Relaxed structures from a DFT study of the Σ29 (520)[001] symmetric tilt grain boundary in fcc Rh

They can include metastable forms and reference structures, such as a clean host or a free molecule. Learned potentials proposed many of the starting structures, and made any amorphous part.

One form of the boundary (Rh66), relaxed in r2SCAN:
66
Lattice="3.8006 0 0 -1.9003 10.2335 0 0 0 24.0198" pbc="T T T"
Rh -0.95 8.376 0.27
Rh 2.85 2.424 0.573
Rh 0.95 6.624 0.998
Rh 0.95 0.639 1.283
Rh 2.85 4.87 1.711
Rh 0.95 9.088 2.059
Rh 0.95 3.111 2.348
Rh -0.95 7.34 2.765
Rh 2.85 1.362 3.001
Rh 0.95 5.567 3.475
Rh -0.95 9.807 3.767
Rh 2.85 3.797 4.168
Rh 0.95 8.018 4.589
Rh 0.95 2.04 4.823
Rh -0.95 6.243 5.191
Rh 2.85 0.298 5.35
Rh 0.95 4.529 6.031
Rh 2.85 2.66 6.483
Rh -0.95 8.453 6.507
Rh 0.95 9.912 7.598
Rh -0.95 5.632 7.652
Rh 0.95 1.572 8.003
Rh 0.95 7.44 8.287
Rh 2.85 3.281 8.855
Rh -0.95 9.25 9.131
Rh 0.95 5.026 9.389
Rh 2.85 0.818 9.852
Rh -0.95 6.772 10.087
Rh 0.95 2.566 10.541
Rh 0.95 8.53 10.847
Rh 2.85 4.34 11.245
Rh 0.95 0.083 11.601
Rh 0.95 6.077 11.903
Rh 2.85 1.858 12.28
Rh -0.95 7.809 12.583
Rh 0.95 3.61 13.008
Rh 0.95 9.594 13.292
Rh -0.95 5.363 13.721
Rh 0.95 1.145 14.069
Rh 0.95 7.122 14.358
Rh 2.85 2.894 14.775
Rh -0.95 8.872 15.011
Rh 0.95 4.666 15.484
Rh 2.85 0.427 15.777
Rh -0.95 6.436 16.178
Rh 0.95 2.215 16.599
Rh 0.95 8.194 16.833
Rh 2.85 3.99 17.201
Rh -0.95 9.935 17.36
Rh 0.95 5.705 18.041
Rh 2.85 1.78 18.517
Rh -0.95 7.573 18.493
Rh 0.95 0.322 19.608
Rh 2.85 4.601 19.662
Rh 0.95 8.661 20.013
Rh 0.95 2.794 20.297
Rh -0.95 6.952 20.864
Rh 2.85 0.984 21.141
Rh 0.95 5.207 21.399
Rh -0.95 9.415 21.862
Rh 2.85 3.461 22.097
Rh 0.95 7.667 22.55
Rh 0.95 1.704 22.857
Rh -0.95 5.894 23.255
Rh 0.95 10.15 23.611
Rh 0.95 4.157 23.913

One form of the boundary (Rh66), relaxed in r2SCAN:
66
Lattice="3.8006 0 0 -1.9003 10.2335 0 0 0 24.0199" pbc="T T T"
Rh -0.95 7.81 0.255
Rh 2.85 1.859 0.558
Rh 0.95 6.078 0.935
Rh 0.95 0.084 1.237
Rh 2.85 4.341 1.592
Rh 0.95 8.531 1.991
Rh 0.95 2.568 2.297
Rh -0.95 6.773 2.75
Rh 2.85 0.819 2.985
Rh 0.95 5.027 3.448
Rh -0.95 9.251 3.706
Rh 2.85 3.282 3.983
Rh 0.95 7.441 4.55
Rh 0.95 1.573 4.834
Rh -0.95 5.633 5.185
Rh 0.95 9.913 5.24
Rh -0.95 8.454 6.331
Rh 2.85 2.659 6.355
Rh 0.95 4.527 6.806
Rh 2.85 0.297 7.488
Rh -0.95 6.243 7.646
Rh 0.95 2.038 8.015
Rh 0.95 8.017 8.248
Rh 2.85 3.796 8.669
Rh -0.95 9.806 9.071
Rh 0.95 5.566 9.363
Rh 2.85 1.361 9.837
Rh -0.95 7.338 10.072
Rh 0.95 3.11 10.49
Rh 0.95 9.087 10.779
Rh 2.85 4.869 11.126
Rh 0.95 0.638 11.555
Rh 0.95 6.623 11.839
Rh 2.85 2.423 12.265
Rh -0.95 8.375 12.567
Rh 0.95 4.156 12.945
Rh 0.95 10.149 13.247
Rh -0.95 5.892 13.602
Rh 0.95 1.703 14
Rh 0.95 7.666 14.307
Rh 2.85 3.46 14.76
Rh -0.95 9.414 14.995
Rh 0.95 5.206 15.458
Rh 2.85 0.983 15.716
Rh -0.95 6.951 15.993
Rh 0.95 2.793 16.56
Rh 0.95 8.661 16.844
Rh 0.95 0.321 17.25
Rh 2.85 4.6 17.195
Rh 2.85 1.78 18.341
Rh -0.95 7.575 18.365
Rh 0.95 5.706 18.816
Rh -0.95 9.937 19.498
Rh 2.85 3.991 19.656
Rh 0.95 8.195 20.025
Rh 0.95 2.216 20.258
Rh -0.95 6.437 20.679
Rh 2.85 0.428 21.081
Rh 0.95 4.667 21.373
Rh -0.95 8.873 21.847
Rh 2.85 2.895 22.082
Rh 0.95 7.123 22.499
Rh 0.95 1.147 22.789
Rh -0.95 5.364 23.136
Rh 0.95 9.595 23.565
Rh 0.95 3.611 23.849

One form of the boundary (Rh134), relaxed in r2SCAN:
134
Lattice="7.6012 0 0 1.9003 10.2335 0 0 0 24.3996" pbc="T T T"
Rh 1.909 9.101 0.245
Rh 5.703 9.099 0.261
Rh 1.895 3.086 0.603
Rh 5.717 3.084 0.6
Rh 3.809 7.355 0.964
Rh 7.603 7.356 0.966
Rh 3.807 1.322 1.317
Rh 7.606 1.337 1.319
Rh 5.706 5.577 1.648
Rh 1.905 5.558 1.681
Rh 3.779 9.808 2.053
Rh 7.633 9.807 2.05
Rh 3.809 3.798 2.371
Rh 7.604 3.802 2.375
Rh 5.703 8.058 2.722
Rh 1.908 8.052 2.752
Rh 1.913 2.042 3.08
Rh 5.698 2.035 3.076
Rh 3.8 6.298 3.39
Rh 7.611 6.311 3.388
Rh 3.806 0.262 3.777
Rh 7.607 0.265 3.839
Rh 1.911 4.491 4.126
Rh 5.702 4.504 4.103
Rh 3.79 8.754 4.56
Rh 7.621 8.755 4.56
Rh 7.601 2.751 4.803
Rh 3.811 2.725 4.892
Rh 1.903 6.982 5.213
Rh 5.707 6.975 5.184
Rh 1.998 0.97 5.542
Rh 5.617 0.967 5.541
Rh 3.818 5.187 5.715
Rh 7.598 5.178 5.717
Rh 5.704 9.45 6.371
Rh 1.954 3.404 6.833
Rh 7.608 1.487 6.944
Rh 5.645 3.387 6.862
Rh 3.853 7.562 6.906
Rh 7.551 7.561 6.906
Rh 1.899 9.199 7.467
Rh 2.16 0.606 8.077
Rh 5.446 0.621 8.081
Rh 3.799 4.967 8.075
Rh 7.591 4.975 8.059
Rh 1.898 6.774 8.562
Rh 5.698 6.784 8.597
Rh 3.792 2.529 8.853
Rh 7.594 2.604 9.058
Rh 3.811 8.546 9.278
Rh 7.581 8.554 9.274
Rh 1.896 4.299 9.666
Rh 5.693 4.307 9.677
Rh 7.595 0.091 9.92
Rh 3.797 0.076 10.009
Rh 3.792 6.092 10.376
Rh 7.602 6.101 10.376
Rh 1.9 1.824 10.664
Rh 5.688 1.837 10.659
Rh 5.7 7.857 11.049
Rh 1.893 7.854 11.053
Rh 3.793 3.589 11.396
Rh 7.596 3.615 11.45
Rh 3.779 9.625 11.746
Rh 7.611 9.624 11.749
Rh 1.896 5.361 12.123
Rh 5.696 5.382 12.135
Rh 7.592 1.133 12.445
Rh 3.799 1.134 12.461
Rh 3.785 7.15 12.8
Rh 7.607 7.147 12.803
Rh 1.898 2.877 13.166
Rh 5.692 2.878 13.164
Rh 1.896 8.897 13.519
Rh 5.695 8.911 13.517
Rh 3.795 4.657 13.847
Rh 7.597 4.676 13.881
Rh 1.869 0.427 14.25
Rh 5.722 0.425 14.253
Rh 1.898 6.431 14.574
Rh 5.693 6.435 14.571
Rh 3.798 2.175 14.922
Rh 7.593 2.181 14.952
Rh 3.803 8.198 15.276
Rh 7.589 8.192 15.28
Rh 1.89 3.923 15.588
Rh 5.702 3.936 15.59
Rh 1.894 9.968 16.038
Rh 5.696 9.972 15.977
Rh 3.8 5.73 16.303
Rh 7.591 5.742 16.326
Rh 1.88 1.479 16.759
Rh 5.712 1.479 16.76
Rh 1.9 7.483 17.003
Rh 5.69 7.508 17.092
Rh 3.795 3.259 17.384
Rh 7.599 3.251 17.412
Rh 3.885 9.267 17.741
Rh 7.503 9.264 17.742
Rh 5.683 5.047 17.915
Rh 1.904 5.056 17.917
Rh 3.797 0.784 18.57
Rh 7.547 6.83 19.033
Rh 1.951 2.673 19.106
Rh 5.649 2.672 19.106
Rh 3.857 6.846 19.061
Rh 1.894 8.746 19.143
Rh 7.603 1.035 19.667
Rh 1.91 5.258 20.259
Rh 5.703 5.266 20.275
Rh 4.056 9.612 20.281
Rh 7.342 9.627 20.277
Rh 3.804 3.45 20.797
Rh 7.603 3.459 20.762
Rh 5.709 7.704 21.052
Rh 1.908 7.629 21.257
Rh 1.921 1.679 21.474
Rh 5.69 1.687 21.477
Rh 3.809 5.927 21.877
Rh 7.606 5.935 21.866
Rh 1.907 10.143 22.12
Rh 5.704 10.158 22.209
Rh 1.9 4.132 22.576
Rh 5.71 4.141 22.576
Rh 3.813 8.397 22.859
Rh 7.602 8.41 22.864
Rh 3.802 2.377 23.248
Rh 7.609 2.38 23.253
Rh 1.905 6.618 23.649
Rh 5.708 6.645 23.595
Rh 1.89 0.61 23.948
Rh 5.722 0.609 23.945
Rh 3.806 4.852 24.335
Rh 7.605 4.873 24.323

One form of the boundary (Rh130), relaxed in r2SCAN:
130
Lattice="7.6012 0 0 1.9003 10.2335 0 0 0 23.6856" pbc="T T T"
Rh 6.669 7.753 0.228
Rh 2.834 7.734 0.275
Rh 2.849 1.752 0.567
Rh 6.658 1.753 0.555
Rh 4.756 5.997 0.932
Rh 8.549 5.988 0.931
Rh 2.858 10.223 1.255
Rh 6.648 10.232 1.254
Rh 2.848 4.24 1.572
Rh 6.657 4.246 1.571
Rh 4.756 8.448 1.986
Rh 8.55 8.454 2.014
Rh 0.956 2.449 2.288
Rh 4.749 2.468 2.289
Rh 6.654 6.698 2.74
Rh 2.852 6.687 2.756
Rh 6.651 0.725 2.977
Rh 2.855 0.683 3.059
Rh 0.947 4.916 3.411
Rh 4.759 4.919 3.398
Rh 2.944 9.174 3.748
Rh 6.561 9.174 3.75
Rh 2.854 3.158 3.913
Rh 6.653 3.151 3.926
Rh 8.553 7.311 4.586
Rh 4.752 7.401 4.559
Rh 1.022 1.367 4.946
Rh 4.679 1.364 4.96
Rh 2.863 5.527 5.103
Rh 6.64 5.54 5.105
Rh 8.555 9.769 5.153
Rh 2.848 2.773 6.263
Rh 6.649 2.771 6.252
Rh 3.002 8.619 6.266
Rh 6.501 8.623 6.267
Rh 0.947 4.626 6.731
Rh 4.752 4.623 6.734
Rh 2.849 0.296 6.987
Rh 6.645 0.42 7.323
Rh 2.862 6.351 7.492
Rh 6.636 6.358 7.5
Rh 0.955 2.124 7.853
Rh 4.742 2.125 7.858
Rh 4.751 8.128 8.143
Rh 8.55 8.113 8.064
Rh 2.845 3.9 8.549
Rh 6.654 3.907 8.545
Rh 2.869 9.89 8.849
Rh 6.627 9.893 8.853
Rh 4.754 5.657 9.235
Rh 8.545 5.667 9.217
Rh 2.847 1.411 9.586
Rh 6.648 1.443 9.67
Rh 2.836 7.437 9.91
Rh 6.66 7.451 9.935
Rh 0.948 3.188 10.325
Rh 4.749 3.185 10.332
Rh 4.747 9.193 10.609
Rh 8.551 9.189 10.596
Rh 2.848 4.954 10.972
Rh 6.65 4.954 10.975
Rh 0.951 0.714 11.375
Rh 4.745 0.719 11.379
Rh 4.746 6.722 11.666
Rh 8.553 6.718 11.67
Rh 2.833 2.481 12.071
Rh 6.668 2.499 12.118
Rh 2.844 8.48 12.398
Rh 6.653 8.482 12.41
Rh 0.952 4.245 12.774
Rh 4.746 4.237 12.774
Rh 2.854 0.002 13.097
Rh 6.643 0.011 13.098
Rh 2.845 5.987 13.413
Rh 6.654 5.994 13.415
Rh 4.745 1.786 13.828
Rh 0.952 1.779 13.857
Rh 4.752 7.766 14.132
Rh 8.545 7.785 14.131
Rh 2.848 3.535 14.583
Rh 6.65 3.546 14.599
Rh 2.85 9.509 14.82
Rh 6.646 9.55 14.902
Rh 4.743 5.315 15.241
Rh 8.555 5.318 15.254
Rh 2.94 1.06 15.593
Rh 6.557 1.06 15.591
Rh 2.848 7.083 15.769
Rh 6.647 7.076 15.756
Rh 4.75 2.832 16.402
Rh 0.948 2.922 16.429
Rh 4.823 8.869 16.802
Rh 8.48 8.866 16.789
Rh 2.862 4.693 16.948
Rh 6.638 4.706 16.946
Rh 0.947 0.464 16.996
Rh 3.001 1.611 18.109
Rh 6.5 1.614 18.109
Rh 2.852 7.463 18.094
Rh 6.654 7.46 18.106
Rh 4.749 5.611 18.577
Rh 8.554 5.607 18.573
Rh 6.652 9.937 18.83
Rh 2.856 9.814 19.165
Rh 2.865 3.875 19.343
Rh 6.64 3.883 19.335
Rh 4.76 8.108 19.7
Rh 8.547 8.11 19.695
Rh 0.951 2.12 19.906
Rh 4.751 2.105 19.985
Rh 2.847 6.326 20.388
Rh 6.657 6.333 20.392
Rh 2.875 0.341 20.696
Rh 6.632 0.343 20.692
Rh 0.956 4.566 21.06
Rh 4.748 4.576 21.077
Rh 6.655 8.823 21.429
Rh 2.853 8.79 21.513
Rh 2.842 2.782 21.778
Rh 6.665 2.796 21.753
Rh 4.753 7.049 22.174
Rh 8.554 7.045 22.168
Rh 0.951 1.045 22.439
Rh 4.754 1.041 22.452
Rh 2.852 5.279 22.818
Rh 6.654 5.279 22.815
Rh 4.756 9.515 23.222
Rh 8.55 9.519 23.218
Rh 0.949 3.516 23.512
Rh 4.756 3.511 23.509

One form of the boundary (Rh68), relaxed in r2SCAN:
68
Lattice="3.8006 0 0 -1.9003 10.2335 0 0 0 24.7343" pbc="T T T"
Rh 0.95 1.144 0.219
Rh -0.95 5.389 0.55
Rh 0.95 9.632 0.881
Rh 0.95 3.629 1.283
Rh -0.95 7.849 1.602
Rh 2.85 1.869 2.008
Rh 0.95 6.084 2.336
Rh 0.95 0.097 2.664
Rh 2.85 4.342 3.055
Rh 0.95 8.58 3.306
Rh 0.95 2.567 3.768
Rh -0.95 6.789 4.074
Rh 2.85 0.795 4.467
Rh 0.95 5.012 4.887
Rh -0.95 9.262 5.123
Rh 2.85 3.236 5.48
Rh 0.95 7.525 5.657
Rh 0.95 1.528 6.331
Rh -0.95 5.434 6.817
Rh 0.95 9.891 6.777
Rh 0.95 6.907 7.899
Rh 2.85 2.654 7.955
Rh -0.95 8.802 8.303
Rh 0.95 4.447 8.596
Rh 2.85 0.289 9.141
Rh -0.95 6.251 9.44
Rh 0.95 2.039 9.69
Rh 0.95 8.055 10.153
Rh 2.85 3.789 10.405
Rh -0.95 9.797 10.82
Rh 0.95 5.542 11.169
Rh 2.85 1.355 11.524
Rh -0.95 7.312 11.903
Rh 0.95 3.1 12.218
Rh 0.95 9.089 12.586
Rh 2.85 4.844 12.918
Rh 0.95 0.602 13.248
Rh 0.95 6.604 13.65
Rh 2.85 2.385 13.969
Rh -0.95 8.365 14.375
Rh 0.95 4.15 14.703
Rh 0.95 10.137 15.031
Rh -0.95 5.892 15.422
Rh 0.95 1.654 15.673
Rh 0.95 7.666 16.135
Rh 2.85 3.444 16.441
Rh -0.95 9.438 16.834
Rh 0.95 5.221 17.254
Rh 2.85 0.972 17.49
Rh -0.95 6.998 17.847
Rh 0.95 2.709 18.024
Rh 0.95 8.706 18.698
Rh 0.95 0.343 19.145
Rh 2.85 4.799 19.185
Rh 0.95 3.327 20.266
Rh -0.95 7.579 20.322
Rh 2.85 1.432 20.67
Rh 0.95 5.786 20.963
Rh -0.95 9.945 21.509
Rh 2.85 3.982 21.807
Rh 0.95 8.194 22.057
Rh 0.95 2.178 22.52
Rh -0.95 6.445 22.772
Rh 2.85 0.436 23.188
Rh 0.95 4.692 23.537
Rh -0.95 8.878 23.892
Rh 2.85 2.922 24.27
Rh 0.95 7.133 24.586

One form of the boundary (Rh134), relaxed in r2SCAN:
134
Lattice="7.6012 0 0 1.9003 10.2335 0 0 0 24.4255" pbc="T T T"
Rh 3.801 1.916 0.179
Rh 7.6 1.924 0.161
Rh 1.902 6.156 0.533
Rh 5.699 6.169 0.51
Rh 1.877 0.174 0.875
Rh 5.722 0.176 0.87
Rh 3.802 4.401 1.228
Rh 7.597 4.415 1.194
Rh 1.901 8.637 1.578
Rh 5.699 8.65 1.585
Rh 1.907 2.627 1.932
Rh 5.692 2.631 1.928
Rh 3.799 6.88 2.31
Rh 7.603 6.886 2.297
Rh 3.802 0.872 2.66
Rh 7.599 0.873 2.651
Rh 1.905 5.105 2.976
Rh 5.697 5.126 2.972
Rh 3.804 9.354 3.351
Rh 7.597 9.359 3.352
Rh 7.598 3.374 3.589
Rh 3.802 3.326 3.69
Rh 1.893 7.576 4.065
Rh 5.707 7.584 4.07
Rh 1.957 1.573 4.429
Rh 5.643 1.578 4.428
Rh 3.8 5.798 4.765
Rh 7.603 5.828 4.751
Rh 1.899 10.022 5.158
Rh 5.702 10.064 5.176
Rh 1.901 4.017 5.406
Rh 5.698 4.025 5.401
Rh 3.8 8.264 5.74
Rh 7.602 8.269 5.757
Rh 7.598 2.299 5.88
Rh 1.923 6.533 6.687
Rh 5.681 6.558 6.696
Rh 1.875 0.328 6.999
Rh 5.728 0.338 6.997
Rh 3.804 4.554 6.976
Rh 7.598 4.694 7.006
Rh 3.8 1.978 7.726
Rh 7.605 1.846 8.142
Rh 3.805 7.874 8.179
Rh 7.599 7.858 8.185
Rh 1.884 3.737 8.503
Rh 5.719 3.735 8.509
Rh 5.705 9.7 8.739
Rh 1.898 9.633 8.779
Rh 3.806 5.499 9.268
Rh 7.598 5.497 9.322
Rh 1.98 1.234 9.552
Rh 5.625 1.238 9.553
Rh 1.904 7.24 9.87
Rh 5.699 7.251 9.878
Rh 3.802 3.007 10.26
Rh 7.601 3.048 10.339
Rh 3.808 9.014 10.582
Rh 7.595 9.014 10.58
Rh 1.913 4.77 10.982
Rh 5.691 4.786 11
Rh 3.803 0.518 11.338
Rh 7.601 0.536 11.295
Rh 3.801 6.56 11.68
Rh 7.601 6.573 11.698
Rh 1.908 2.284 12.043
Rh 5.694 2.293 12.046
Rh 1.902 8.31 12.373
Rh 5.701 8.318 12.392
Rh 3.802 4.064 12.723
Rh 7.6 4.078 12.746
Rh 3.779 10.058 13.083
Rh 7.625 10.059 13.088
Rh 1.904 5.818 13.407
Rh 5.699 5.832 13.441
Rh 3.803 1.583 13.798
Rh 7.601 1.596 13.79
Rh 3.81 7.602 14.14
Rh 7.594 7.607 14.145
Rh 1.899 3.348 14.51
Rh 5.703 3.353 14.523
Rh 1.903 9.361 14.864
Rh 5.699 9.362 14.873
Rh 3.805 5.108 15.184
Rh 7.597 5.129 15.189
Rh 1.904 0.875 15.565
Rh 5.698 0.88 15.563
Rh 1.904 6.859 15.802
Rh 5.699 6.908 15.903
Rh 3.794 2.65 16.282
Rh 7.608 2.657 16.278
Rh 3.859 8.655 16.641
Rh 7.545 8.66 16.642
Rh 1.899 4.405 16.964
Rh 5.702 4.435 16.978
Rh 3.8 0.17 17.389
Rh 7.603 0.211 17.37
Rh 3.803 6.209 17.614
Rh 7.6 6.216 17.619
Rh 1.9 1.964 17.97
Rh 5.702 1.97 17.953
Rh 1.903 7.934 18.092
Rh 3.821 3.675 18.909
Rh 7.578 3.701 18.9
Rh 1.904 5.539 19.219
Rh 5.698 5.679 19.189
Rh 3.773 9.895 19.209
Rh 7.627 9.905 19.211
Rh 5.702 8.255 19.939
Rh 1.903 2.375 20.398
Rh 5.697 2.36 20.392
Rh 1.897 8.388 20.355
Rh 3.783 6.499 20.722
Rh 7.618 6.497 20.716
Rh 3.797 0.533 20.952
Rh 7.603 0.6 20.991
Rh 1.903 4.737 21.535
Rh 5.696 4.734 21.481
Rh 3.877 8.995 21.765
Rh 7.522 9 21.764
Rh 3.802 2.982 22.091
Rh 7.597 2.994 22.083
Rh 5.699 7.226 22.473
Rh 1.901 7.186 22.552
Rh 1.906 1.219 22.793
Rh 5.693 1.219 22.794
Rh 3.811 5.447 23.212
Rh 7.588 5.463 23.195
Rh 1.901 9.697 23.507
Rh 5.698 9.715 23.551
Rh 1.9 3.66 23.911
Rh 5.7 3.674 23.893
Rh 3.807 7.941 24.259
Rh 7.594 7.949 24.256

One form of the boundary (Rh136), relaxed in r2SCAN:
136
Lattice="7.6012 0 0 -1.9003 10.2335 0 0 0 24.6114" pbc="T T T"
Rh 4.743 8.331 0.192
Rh 0.95 8.353 0.226
Rh 0.944 2.372 0.571
Rh 4.742 2.377 0.58
Rh -0.961 6.591 0.917
Rh 2.849 6.592 0.926
Rh 2.843 0.619 1.225
Rh 6.648 0.611 1.268
Rh 0.98 4.848 1.638
Rh 4.709 4.864 1.64
Rh 2.901 9.062 1.945
Rh -1.006 9.051 1.961
Rh 2.843 3.097 2.336
Rh 6.641 3.079 2.27
Rh 0.94 7.25 2.697
Rh 4.744 7.292 2.76
Rh 0.933 1.314 3.074
Rh 4.756 1.31 3.09
Rh -0.951 5.513 3.302
Rh 2.838 5.567 3.52
Rh 0.94 9.669 3.477
Rh 4.759 9.731 3.71
Rh 0.992 3.812 4.108
Rh 4.694 3.808 4.104
Rh 2.817 8.068 4.413
Rh -0.97 7.946 4.555
Rh 6.649 2.378 4.73
Rh 2.837 2.195 4.806
Rh 1.452 0.082 5.389
Rh 4.172 0.113 5.443
Rh 0.475 5.938 5.402
Rh 5.301 5.871 5.426
Rh 6.628 0.336 6.105
Rh 2.873 6.381 6.252
Rh 4.791 2.351 6.546
Rh 0.912 2.315 6.555
Rh 4.829 8.103 6.727
Rh 0.945 8.297 6.712
Rh 6.676 4.141 6.96
Rh 2.841 3.936 7.139
Rh -0.962 9.937 7.751
Rh 2.876 9.944 7.773
Rh 4.756 5.739 7.942
Rh 0.957 5.777 7.921
Rh 2.865 1.511 8.268
Rh 6.644 1.584 8.356
Rh -0.936 7.51 8.608
Rh 2.858 7.522 8.639
Rh 0.953 3.305 8.955
Rh 4.755 3.3 8.966
Rh 0.952 9.271 9.354
Rh 4.765 9.265 9.369
Rh 6.661 5.06 9.641
Rh 2.855 5.056 9.651
Rh 0.96 0.841 10.083
Rh 4.748 0.836 10.1
Rh 0.95 6.814 10.394
Rh 4.762 6.811 10.392
Rh 2.858 2.594 10.75
Rh 6.653 2.616 10.766
Rh -0.947 8.571 11.122
Rh 2.858 8.563 11.119
Rh 0.965 4.356 11.434
Rh 4.748 4.352 11.441
Rh 2.852 0.096 11.805
Rh 6.661 0.112 11.819
Rh -0.945 6.086 12.149
Rh 2.859 6.105 12.156
Rh 0.958 1.903 12.498
Rh 4.751 1.88 12.531
Rh 0.959 7.856 12.886
Rh 4.757 7.862 12.877
Rh 2.852 3.642 13.232
Rh 6.662 3.643 13.223
Rh 2.858 9.615 13.531
Rh -0.947 9.622 13.573
Rh 0.992 5.369 13.945
Rh 4.721 5.385 13.944
Rh 2.8 1.172 14.25
Rh 6.707 1.182 14.267
Rh 2.858 7.137 14.642
Rh -0.94 7.155 14.576
Rh 4.761 2.983 15.002
Rh 0.957 2.941 15.066
Rh 0.945 8.923 15.396
Rh 4.768 8.919 15.38
Rh 6.652 4.72 15.607
Rh 4.761 0.564 15.783
Rh 2.863 4.666 15.826
Rh 0.942 0.503 16.015
Rh 1.007 6.426 16.41
Rh 4.709 6.422 16.414
Rh 2.884 2.166 16.719
Rh 6.671 2.288 16.86
Rh -0.948 7.855 17.035
Rh 2.864 8.039 17.111
Rh 5.226 4.296 17.708
Rh 0.4 4.362 17.732
Rh 1.529 10.121 17.749
Rh 4.249 10.152 17.695
Rh -0.927 9.898 18.411
Rh 2.828 3.853 18.558
Rh 0.91 7.882 18.851
Rh 4.789 7.918 18.861
Rh 4.756 1.936 19.018
Rh 0.872 2.131 19.032
Rh -0.975 6.093 19.266
Rh 2.86 6.297 19.445
Rh 2.825 0.289 20.078
Rh 6.663 0.297 20.057
Rh 0.944 4.494 20.248
Rh 4.744 4.457 20.227
Rh 2.836 8.722 20.574
Rh -0.943 8.649 20.662
Rh 2.843 2.712 20.945
Rh 6.637 2.724 20.914
Rh 0.946 6.933 21.271
Rh 4.747 6.928 21.261
Rh 0.936 0.968 21.674
Rh 4.749 0.963 21.66
Rh -0.96 5.173 21.946
Rh 2.846 5.178 21.957
Rh 0.952 9.397 22.406
Rh 4.741 9.392 22.388
Rh 0.939 3.422 22.697
Rh 4.751 3.42 22.7
Rh -0.952 7.618 23.072
Rh 2.843 7.64 23.055
Rh 2.843 1.671 23.425
Rh 6.648 1.662 23.428
Rh 0.953 5.882 23.747
Rh 4.736 5.878 23.74
Rh -0.96 10.121 24.125
Rh 2.849 10.137 24.111
Rh 2.842 4.129 24.461
Rh 6.646 4.148 24.455

The cleaved cell (Rh66, net moment 2.3 μB), relaxed in r2SCAN:
66
Lattice="3.8006 0 0 -1.9003 10.2335 0 0 0 37.0198" pbc="T T F"
Rh 0.953 9.965 7.015
Rh -0.948 5.718 7.346
Rh 0.953 1.457 7.667
Rh 0.953 7.475 7.969
Rh 2.853 3.24 8.31
Rh -0.948 9.211 8.584
Rh 0.953 4.997 8.938
Rh 2.853 0.792 9.339
Rh -0.948 6.784 9.678
Rh 0.953 2.571 10.064
Rh 0.953 8.558 10.403
Rh 2.853 4.309 10.734
Rh 0.953 0.084 11.098
Rh 0.953 6.07 11.442
Rh 2.853 1.844 11.786
Rh -0.948 7.813 12.12
Rh 0.953 3.598 12.538
Rh 0.953 9.593 12.83
Rh -0.948 5.34 13.224
Rh 0.953 1.13 13.578
Rh 0.953 7.114 13.881
Rh 2.853 2.884 14.301
Rh -0.948 8.876 14.549
Rh 0.953 4.66 15.004
Rh 2.853 0.428 15.315
Rh -0.948 6.429 15.696
Rh 0.953 2.212 16.113
Rh 0.953 8.19 16.352
Rh 2.853 3.995 16.718
Rh -0.948 9.93 16.896
Rh 0.953 5.707 17.552
Rh -0.948 7.566 18.014
Rh 2.853 1.809 18.057
Rh 0.953 0.344 19.134
Rh 2.853 4.602 19.187
Rh 0.953 8.681 19.531
Rh 0.953 2.807 19.837
Rh -0.948 6.961 20.382
Rh 2.853 0.993 20.674
Rh 0.953 5.211 20.936
Rh -0.948 9.425 21.392
Rh 2.853 3.459 21.64
Rh 0.953 7.676 22.062
Rh 0.953 1.712 22.386
Rh -0.948 5.895 22.763
Rh 0.953 10.156 23.14
Rh 0.953 4.146 23.449
Rh -0.948 8.37 23.83
Rh 2.853 2.399 24.16
Rh 0.953 6.628 24.511
Rh 0.953 0.637 24.854
Rh 2.853 4.864 25.238
Rh 0.953 9.105 25.592
Rh 0.953 3.107 25.923
Rh -0.948 7.336 26.31
Rh 2.853 1.356 26.608
Rh 0.953 5.595 26.968
Rh -0.948 9.825 27.326
Rh 2.853 3.82 27.683
Rh 0.953 8.027 28.087
Rh 0.953 2.004 28.438
Rh -0.948 6.267 28.731
Rh 2.853 0.269 29.042
Rh 0.953 4.481 29.36
Rh -0.948 8.756 29.672
Rh 2.853 2.75 30.004

The cleaved cell (Rh66, net moment 3.8 μB), relaxed in r2SCAN with forces of up to 0.16 eV/Å left:
66
Lattice="3.8006 0 0 -1.9003 10.2335 0 0 0 37.0198" pbc="T T F"
Rh -0.948 8.214 6.676
Rh 0.953 9.939 7.328
Rh -0.948 5.749 7.677
Rh 0.953 1.448 7.996
Rh 0.953 7.456 8.252
Rh 2.853 3.279 8.644
Rh -0.948 9.255 9.011
Rh 0.953 5.013 9.304
Rh 2.853 0.82 9.701
Rh -0.948 6.789 10.036
Rh 0.953 2.57 10.368
Rh 0.953 8.562 10.765
Rh 2.853 4.319 11.093
Rh 0.953 0.096 11.455
Rh 0.953 6.075 11.812
Rh 2.853 1.858 12.14
Rh -0.948 7.813 12.469
Rh 0.953 3.602 12.886
Rh 0.953 9.606 13.19
Rh -0.948 5.348 13.572
Rh 0.953 1.149 13.952
Rh 0.953 7.124 14.242
Rh 2.853 2.888 14.646
Rh -0.948 8.882 14.9
Rh 0.953 4.669 15.355
Rh 2.853 0.43 15.67
Rh -0.948 6.437 16.052
Rh 0.953 2.222 16.475
Rh 0.953 8.197 16.706
Rh 2.853 4 17.071
Rh -0.948 9.935 17.254
Rh 0.953 5.713 17.896
Rh 2.853 1.825 18.418
Rh -0.948 7.569 18.371
Rh 0.953 0.351 19.489
Rh 2.853 4.608 19.542
Rh 0.953 8.684 19.882
Rh 0.953 2.809 20.2
Rh -0.948 6.968 20.739
Rh 2.853 1.004 21.029
Rh 0.953 5.217 21.285
Rh -0.948 9.434 21.741
Rh 2.853 3.472 21.989
Rh 0.953 7.681 22.422
Rh 0.953 1.708 22.757
Rh -0.948 5.904 23.115
Rh 0.953 10.158 23.499
Rh 0.953 4.158 23.794
Rh -0.948 8.388 24.175
Rh 2.853 2.404 24.513
Rh 0.953 6.64 24.881
Rh 0.953 0.648 25.202
Rh 2.853 4.872 25.585
Rh 0.953 9.111 25.955
Rh 0.953 3.123 26.243
Rh -0.948 7.356 26.675
Rh 2.853 1.355 26.967
Rh 0.953 5.611 27.326
Rh -0.948 9.812 27.711
Rh 2.853 3.802 28.01
Rh 0.953 8.074 28.404
Rh 0.953 2.016 28.768
Rh -0.948 6.232 29.031
Rh 2.853 0.309 29.334
Rh 0.953 4.489 29.701
Rh 2.853 2.765 30.344
